Relaxed structures: R-3m ScAlCO(01-12) on P42/mnm SnO2(110)

2 cells of ScAlCO(01-12) on 3 of SnO2(110), with [2-1-10] along [001]; the film is strained by −1.1% and −1.9% in the plane and +1.0% along its normal. The learned potential PET-MAD placed the film on the substrate, for up to three pairs of terminations. DFT then relaxed up to 6 Å on each side of the interface, with the rest of the substrate held and the rest of the film rigid, and the same atoms of each slab alone.

The interface (32 Al, 32 C, 104 O, 32 Sc and 36 Sn atoms), relaxed in r2SCAN+rVV10:
236
Lattice="3.2048 0 0 0 20.1608 0 0 0 56" pbc="T T F"
O 3.204 0 6.744
O 3.204 6.721 6.744
O 3.204 13.441 6.744
O 1.602 2.111 7.917
O 1.602 4.6 7.914
Sn 1.602 6.716 7.909
O 1.602 8.831 7.917
O 1.602 11.32 7.914
Sn 1.602 13.437 7.909
O 1.602 15.552 7.917
O 1.602 18.04 7.914
Sn 1.602 20.157 7.909
Sn 3.204 3.356 8.179
Sn 3.204 10.076 8.179
Sn 3.204 16.796 8.179
O 0.001 6.716 9.357
O 0.001 13.437 9.357
O 0.001 20.157 9.357
O 3.204 3.359 10.172
O 3.204 10.08 10.172
O 3.204 16.8 10.172
O 1.603 1.313 11.45
Sn 0 6.718 11.403
O 1.603 8.033 11.45
Sn 0 13.438 11.403
O 1.603 14.753 11.45
Sn 0 20.158 11.403
Sn 1.602 3.358 11.492
O 1.602 5.403 11.451
Sn 1.602 10.078 11.492
O 1.602 12.123 11.451
Sn 1.602 16.798 11.492
O 1.602 18.843 11.451
O 0 3.36 12.749
O 0 10.08 12.749
O 0 16.801 12.749
O 0 0 13.497
O 0 6.72 13.497
O 0 13.441 13.497
Sn 1.602 0 14.803
O 1.602 2.054 14.803
Sn 0 3.36 14.803
O 1.602 4.666 14.803
Sn 1.602 6.72 14.803
O 1.602 8.774 14.803
Sn 0 10.08 14.803
O 1.602 11.386 14.803
Sn 1.602 13.441 14.803
O 1.602 15.495 14.803
Sn 0 16.801 14.803
O 1.602 18.107 14.803
O 0 0 16.109
O 0 6.72 16.109
O 0 13.441 16.109
O 0 3.36 16.857
O 0 10.08 16.857
O 0 16.801 16.857
Sn 0 0 18.163
O 1.602 1.306 18.163
Sn 1.602 3.36 18.163
O 1.602 5.414 18.163
Sn 0 6.72 18.163
O 1.602 8.026 18.163
Sn 1.602 10.08 18.163
O 1.602 12.134 18.163
Sn 0 13.441 18.163
O 1.602 14.747 18.163
Sn 1.602 16.801 18.163
O 1.602 18.855 18.163
O 0 3.36 19.469
O 0 10.08 19.469
O 0 16.801 19.469
O 0 0 20.217
O 0 6.72 20.217
O 0 13.441 20.217
Sn 3.157 3.362 21.549
O 1.554 4.647 21.534
Sn 1.574 6.711 21.545
Sn 0.017 10.092 21.513
O 1.624 11.394 21.462
Sn 1.627 13.43 21.518
O 1.642 15.489 21.539
Sn 0.037 16.799 21.463
O 1.636 18.11 21.479
Sn 1.598 20.157 21.49
O 1.56 2.043 21.57
O 1.612 8.772 21.551
O 3.193 20.126 22.824
O 3.144 6.574 22.869
O 0.056 13.425 22.855
O 0.063 10.319 23.543
O 0.122 16.912 23.478
O 3.052 3.348 23.649
O 1.461 8.138 24.467
Sn 1.756 16.841 24.736
Sn 3.166 0.006 24.835
O 1.762 14.787 24.849
Sn 3.018 6.938 24.914
Sn 1.705 10.138 24.853
Sn 0.155 13.446 24.905
O 1.528 1.267 25.012
Sn 1.41 3.336 24.985
O 1.752 12.188 25.068
O 1.61 18.871 25.057
O 1.345 5.386 25.241
O 0.188 16.802 26.026
O 0.144 9.958 26.148
O 2.968 3.148 26.322
O 0.339 13.751 27.004
Al 1.219 5.928 27.11
C 2.812 7.001 27.092
Al 0.334 15.57 27.297
Sc 0.63 8.819 27.88
O 1.134 4.525 28.152
C 1.935 15.882 28.254
Sc 2.704 3.275 28.39
Sc 2.094 13.522 28.533
Sc 0.798 18.054 28.606
C 2.294 9.782 29.116
C 2.391 19.494 29.131
O 0.948 2.179 29.467
O 0.594 12.497 29.519
Al 0.802 0.394 29.804
Al 0.692 10.694 29.863
Al 2.4 6.055 30.088
Al 2.283 16.105 30.131
O 2.511 4.293 30.356
O 2.307 14.36 30.531
C 0.791 6.982 30.639
C 0.702 17.109 30.748
Sc 2.34 8.661 31.107
Sc 0.864 3.347 31.307
Sc 2.369 18.682 31.323
Sc 0.71 13.417 31.421
C 0.777 0.135 31.911
C 0.741 10.246 31.891
O 2.433 2.71 32.51
O 2.329 12.764 32.602
Al 0.768 6.622 32.653
Al 0.757 16.693 32.696
Al 2.38 0.944 32.776
Al 2.346 10.996 32.789
O 0.764 4.833 32.998
O 0.764 14.914 32.998
C 2.366 7.488 33.483
C 2.366 17.569 33.483
Sc 2.366 4.043 34.128
Sc 0.764 9.084 34.129
Sc 2.366 14.123 34.128
Sc 0.764 19.164 34.129
C 2.366 0.599 34.775
C 2.366 10.68 34.775
O 0.764 3.253 35.258
O 0.764 13.333 35.258
Al 2.366 7.149 35.477
Al 2.366 17.23 35.477
Al 0.764 1.455 35.59
Al 0.764 11.536 35.59
O 2.366 5.352 35.808
O 2.366 15.432 35.808
C 0.764 8.007 36.292
C 0.764 18.087 36.292
Sc 0.764 4.561 36.938
Sc 2.366 9.602 36.939
Sc 0.764 14.642 36.938
Sc 2.366 19.683 36.939
C 0.763 1.117 37.584
C 0.763 11.198 37.584
O 2.367 3.771 38.067
O 2.367 13.851 38.067
Al 0.764 7.668 38.287
Al 0.764 17.748 38.287
Al 2.366 1.974 38.399
Al 2.366 12.054 38.399
O 0.764 5.87 38.617
O 0.764 15.95 38.617
C 2.366 8.525 39.102
C 2.366 18.605 39.102
Sc 0.764 0.04 39.748
Sc 2.366 5.079 39.748
Sc 0.764 10.12 39.748
Sc 2.366 15.16 39.748
C 2.366 1.636 40.394
C 2.366 11.716 40.394
O 0.764 4.289 40.877
O 0.764 14.37 40.877
Al 2.366 8.186 41.096
Al 2.366 18.266 41.096
Al 0.764 2.492 41.209
Al 0.764 12.572 41.209
O 2.366 6.388 41.427
O 2.366 16.469 41.427
C 0.764 9.043 41.912
C 0.764 19.124 41.912
Sc 2.366 0.558 42.558
Sc 0.764 5.598 42.557
Sc 2.366 10.639 42.558
Sc 0.764 15.678 42.557
C 0.763 2.154 43.204
C 0.763 12.234 43.204
O 2.367 4.808 43.687
O 2.367 14.888 43.687
Al 0.764 8.704 43.906
Al 0.764 18.785 43.906
Al 2.366 3.01 44.019
Al 2.366 13.091 44.019
O 0.764 6.915 44.228
O 0.764 16.996 44.228
C 2.366 9.552 44.709
C 2.366 19.632 44.709
Sc 2.365 6.167 45.34
Sc 2.365 16.248 45.34
Sc 0.763 1.054 45.352
Sc 0.763 11.134 45.352
C 2.365 2.667 46.024
C 2.365 12.748 46.024
O 0.763 5.345 46.487
O 0.763 15.425 46.487
Al 2.364 9.246 46.736
Al 2.364 19.327 46.736
Al 0.763 3.53 46.788
Al 0.763 13.61 46.788
O 2.365 7.452 47.033
O 2.365 17.532 47.033
C 0.763 0.082 47.496
C 0.763 10.163 47.496
Sc 0.761 6.604 48.136
Sc 0.761 16.685 48.136
Sc 2.366 1.492 48.159
Sc 2.366 11.572 48.159
C 0.759 3.219 48.819
C 0.759 13.299 48.819
O 2.363 5.888 49.217
O 2.363 15.969 49.217
Al 2.362 4.113 49.293
Al 2.362 14.194 49.293

The strained slab of R-3m ScAlCO(01-12) alone (32 Al, 32 C, 32 O and 32 Sc atoms), relaxed in r2SCAN+rVV10:
128
Lattice="3.2048 0 0 0 20.1608 0 0 0 35.84" pbc="T T F"
Al 0.755 5.524 6.99
Al 0.755 15.604 6.99
O 0.755 3.747 7.068
O 0.755 13.827 7.068
C 2.357 6.446 7.439
C 2.357 16.526 7.439
Sc 2.358 3.012 8.134
Sc 0.755 8.166 8.108
Sc 2.357 13.093 8.134
Sc 0.755 18.246 8.108
C 2.357 9.583 8.774
C 2.357 19.663 8.774
O 0.755 2.205 9.26
O 0.755 12.286 9.26
Al 0.755 0.419 9.545
Al 2.357 6.128 9.464
Al 0.755 10.499 9.545
Al 2.357 16.208 9.464
O 2.357 4.314 9.766
O 2.357 14.394 9.766
C 0.755 6.991 10.238
C 0.755 17.071 10.238
Sc 0.755 3.516 10.915
Sc 2.357 8.602 10.91
Sc 0.755 13.596 10.915
Sc 2.357 18.682 10.91
C 0.755 0.084 11.567
C 0.755 10.165 11.567
O 2.358 2.743 12.031
O 2.358 12.823 12.031
Al 0.755 6.638 12.243
Al 0.755 16.718 12.243
Al 2.357 0.956 12.369
Al 2.357 11.036 12.369
O 0.755 4.848 12.574
O 0.755 14.928 12.574
C 2.358 7.503 13.059
C 2.358 17.583 13.059
Sc 2.358 4.057 13.704
Sc 0.755 9.098 13.705
Sc 2.358 14.137 13.704
Sc 0.755 19.178 13.705
C 2.357 0.613 14.351
C 2.357 10.694 14.351
O 0.756 3.267 14.834
O 0.756 13.347 14.834
Al 2.357 7.164 15.053
Al 2.357 17.244 15.053
Al 0.755 1.469 15.166
Al 0.755 11.55 15.166
O 2.358 5.366 15.384
O 2.358 15.446 15.384
C 0.755 8.021 15.869
C 0.755 18.101 15.869
Sc 0.755 4.575 16.514
Sc 2.357 9.616 16.515
Sc 0.755 14.656 16.514
Sc 2.357 19.697 16.515
C 0.755 1.132 17.161
C 0.755 11.212 17.161
O 2.358 3.785 17.644
O 2.358 13.866 17.644
Al 0.755 7.682 17.863
Al 0.755 17.762 17.863
Al 2.358 1.988 17.976
Al 2.358 12.068 17.976
O 0.755 5.884 18.194
O 0.755 15.965 18.194
C 2.358 8.539 18.678
C 2.358 18.619 18.678
Sc 0.755 0.054 19.325
Sc 2.358 5.094 19.324
Sc 0.755 10.135 19.325
Sc 2.358 15.174 19.324
C 2.357 1.65 19.97
C 2.357 11.73 19.97
O 0.756 4.304 20.453
O 0.756 14.384 20.453
Al 2.357 8.2 20.673
Al 2.357 18.281 20.673
Al 0.755 2.506 20.785
Al 0.755 12.586 20.785
O 2.358 6.403 21.003
O 2.358 16.483 21.003
C 0.755 9.057 21.488
C 0.755 19.138 21.488
Sc 2.357 0.573 22.134
Sc 0.755 5.612 22.133
Sc 2.357 10.653 22.134
Sc 0.755 15.692 22.133
C 0.755 2.168 22.78
C 0.755 12.249 22.78
O 2.358 4.822 23.263
O 2.358 14.902 23.263
Al 0.755 8.719 23.482
Al 0.755 18.799 23.482
Al 2.358 3.024 23.595
Al 2.358 13.105 23.595
O 0.755 6.93 23.805
O 0.755 17.01 23.805
C 2.358 9.566 24.285
C 2.358 19.647 24.285
Sc 0.755 1.068 24.929
Sc 2.356 6.181 24.916
Sc 0.755 11.149 24.929
Sc 2.356 16.262 24.916
C 2.357 2.682 25.601
C 2.357 12.762 25.601
O 0.755 5.359 26.064
O 0.755 15.439 26.064
Al 2.356 9.26 26.312
Al 2.356 19.341 26.312
Al 0.755 3.544 26.364
Al 0.755 13.625 26.364
O 2.356 7.466 26.609
O 2.356 17.547 26.609
C 0.754 0.097 27.072
C 0.754 10.177 27.072
Sc 2.357 1.506 27.735
Sc 0.752 6.619 27.712
Sc 2.357 11.586 27.735
Sc 0.752 16.699 27.712
C 0.75 3.233 28.395
C 0.75 13.313 28.395
O 2.354 5.902 28.794
O 2.354 15.983 28.794
Al 2.353 4.128 28.869
Al 2.353 14.208 28.869
